Relaxed surfaces of ZrSe (P-6m2)

Miller indices refer to the conventional cell with roughly a = 3.6 Å, c = 3.6 Å. A slab's termination, or an adsorbate's site, needn't be the most stable one. Unless it was free, the lattice is the bulk crystal's, which may come from another functional.

A (10-10) slab with H added as an adsorbate (1 H, 6 Se and 6 Zr atoms), relaxed in r2SCAN with the first 6 atoms held:
13
Lattice="3.5789 3.6274 0 -3.5789 3.6274 0 0 0 22.2319" pbc="T T F"
Se -1.789 1.814 6.208
Se 1.789 1.814 6.208
Zr 0 0 7.296
Zr 0 3.627 7.296
Se 0 1.814 9.349
Se 0 5.441 9.349
Zr -1.789 3.627 10.396
Zr 1.79 3.627 10.396
Se -1.695 5.441 12.459
Se 1.699 5.441 12.46
Zr 0.002 0.164 13.422
Zr 0.002 3.464 13.422
H 0.003 1.814 14.663

A (10-10) slab with S added as an adsorbate (1 S, 6 Se and 6 Zr atoms), relaxed in r2SCAN with the first 6 atoms held:
13
Lattice="3.5789 3.6274 0 -3.5789 3.6274 0 0 0 22.2319" pbc="T T F"
Se -1.789 1.814 6.208
Se 1.789 1.814 6.208
Zr 0 0 7.296
Zr 0 3.627 7.296
Se 0 1.814 9.349
Se 0 5.441 9.349
Zr -1.789 3.628 10.372
Zr 1.789 3.627 10.399
Se -1.786 1.854 12.446
Se -1.787 5.403 12.446
Zr 0.038 3.629 13.485
Zr 3.548 3.629 13.484
S 1.794 3.628 15.256

A (11-20) slab with Se2 beyond the crystal's formula (16 Se and 14 Zr atoms), relaxed in r2SCAN:
30
Lattice="6.1988 0 0 0 7.2549 0 0 0 27.526" pbc="T T F"
Se 4.042 1.812 7.395
Se 4.042 5.443 7.395
Zr 5.843 3.627 7.795
Zr 3.212 0 9.229
Se 1.06 1.812 9.234
Se 1.06 5.443 9.234
Zr 3.146 3.627 9.282
Zr 0.045 3.627 11.044
Zr 0.048 0 11.083
Se 4.168 1.789 11.08
Se 4.168 5.466 11.08
Zr 3.142 0 12.862
Se 1.074 1.813 12.862
Zr 3.144 3.627 12.877
Se 1.074 5.442 12.862
Zr 0.045 3.627 14.649
Zr 0.043 0 14.664
Se 4.173 1.813 14.664
Se 4.173 5.442 14.664
Zr 3.148 0 16.443
Se 1.068 1.789 16.446
Se 1.068 5.466 16.446
Zr 3.145 3.627 16.482
Zr 0.047 3.627 18.244
Zr 0.112 0 18.297
Se 4.16 1.812 18.292
Se 4.16 5.443 18.292
Zr 2.744 3.627 19.731
Se 0.943 1.812 20.131
Se 0.943 5.443 20.131

A (11-20) slab with Se2 beyond the crystal's formula (16 Se and 14 Zr atoms), relaxed in r2SCAN:
30
Lattice="6.1988 0 0 0 7.2549 0 0 0 29.3155" pbc="T T F"
Se 3.974 5.441 7.562
Se 1.069 1.814 9.088
Zr 2.999 3.804 9.335
Se 0.902 5.441 9.259
Zr 2.999 7.079 9.335
Se 4.168 1.814 10.952
Zr 0.085 0.014 11.069
Zr 0.085 3.613 11.069
Se 4.177 5.441 11.129
Zr 3.132 0.011 12.858
Se 1.072 1.814 12.866
Zr 3.132 3.617 12.858
Se 1.071 5.441 12.873
Se 4.171 1.814 14.658
Zr 0.039 3.629 14.658
Se 4.161 5.441 14.658
Zr 0.039 7.254 14.658
Se 1.072 1.814 16.449
Se 1.071 5.441 16.442
Zr 3.132 0.011 16.457
Zr 3.132 3.617 16.457
Zr 0.085 0.014 18.246
Zr 0.085 3.613 18.246
Se 4.177 5.441 18.186
Se 4.168 1.814 18.364
Zr 2.999 3.804 19.98
Zr 2.999 7.079 19.98
Se 0.902 5.441 20.056
Se 1.069 1.814 20.227
Se 3.974 5.441 21.753

A (11-20) slab with Se2 beyond the crystal's formula (9 Se and 7 Zr atoms), relaxed in r2SCAN:
16
Lattice="3.6274 0 0 0 6.1988 0 0 0 29.3155" pbc="T T F"
Se 1.814 3.884 7.469
Zr 0 3.04 9.099
Se 1.814 0.937 9.234
Se 1.814 4.186 11.028
Zr 0 0.134 11.085
Se 1.814 1.114 12.876
Zr 0 3.169 12.864
Zr 0 0.077 14.658
Se 1.814 4.206 14.658
Se 1.814 1.114 16.44
Zr 0 3.169 16.452
Zr 0 0.134 18.23
Se 1.814 4.186 18.288
Se 1.814 0.937 20.081
Zr 0 3.04 20.217
Se 1.814 3.884 21.847

A (11-20) slab with Se4 beyond the crystal's formula (16 Se and 12 Zr atoms), relaxed in r2SCAN:
28
Lattice="6.1988 0 0 0 7.2549 0 0 0 29.3155" pbc="T T F"
Se 4.775 3.76 8.023
Se 1 1.876 9.241
Se 1 5.644 9.241
Zr 2.84 3.76 9.457
Zr 6.086 3.76 10.885
Zr 0.004 0.132 10.979
Se 4.062 1.916 11.071
Se 4.062 5.604 11.071
Se 0.999 1.949 12.812
Se 0.999 5.571 12.812
Zr 3.109 0.132 12.909
Zr 3.112 3.76 12.882
Zr 0.004 0.133 14.658
Se 4.147 1.956 14.658
Zr 0.019 3.76 14.658
Se 4.147 5.564 14.658
Zr 3.109 0.132 16.407
Zr 3.112 3.76 16.434
Se 0.999 1.949 16.504
Se 0.999 5.571 16.504
Se 4.062 1.916 18.245
Se 4.062 5.604 18.245
Zr 0.004 0.132 18.336
Zr 6.086 3.76 18.43
Zr 2.84 3.76 19.858
Se 1 1.876 20.074
Se 1 5.644 20.074
Se 4.775 3.76 21.292

A (11-20) slab (8 Se and 8 Zr atoms), relaxed in r2SCAN:
16
Lattice="3.6274 0 0 0 6.1988 0 0 0 27.526" pbc="T T F"
Se 1.814 4.042 7.27
Zr 0 5.922 7.888
Se 1.814 1.12 9.271
Zr 0 3.19 9.261
Zr 0 0.045 11.077
Se 1.814 4.169 11.09
Se 1.814 1.089 12.865
Zr 0 3.154 12.87
Zr 0 0.055 14.656
Se 1.814 4.189 14.661
Se 1.814 1.069 16.436
Zr 0 3.144 16.449
Zr 0 0.09 18.265
Se 1.814 4.22 18.255
Zr 0 2.823 19.638
Se 1.814 0.942 20.256
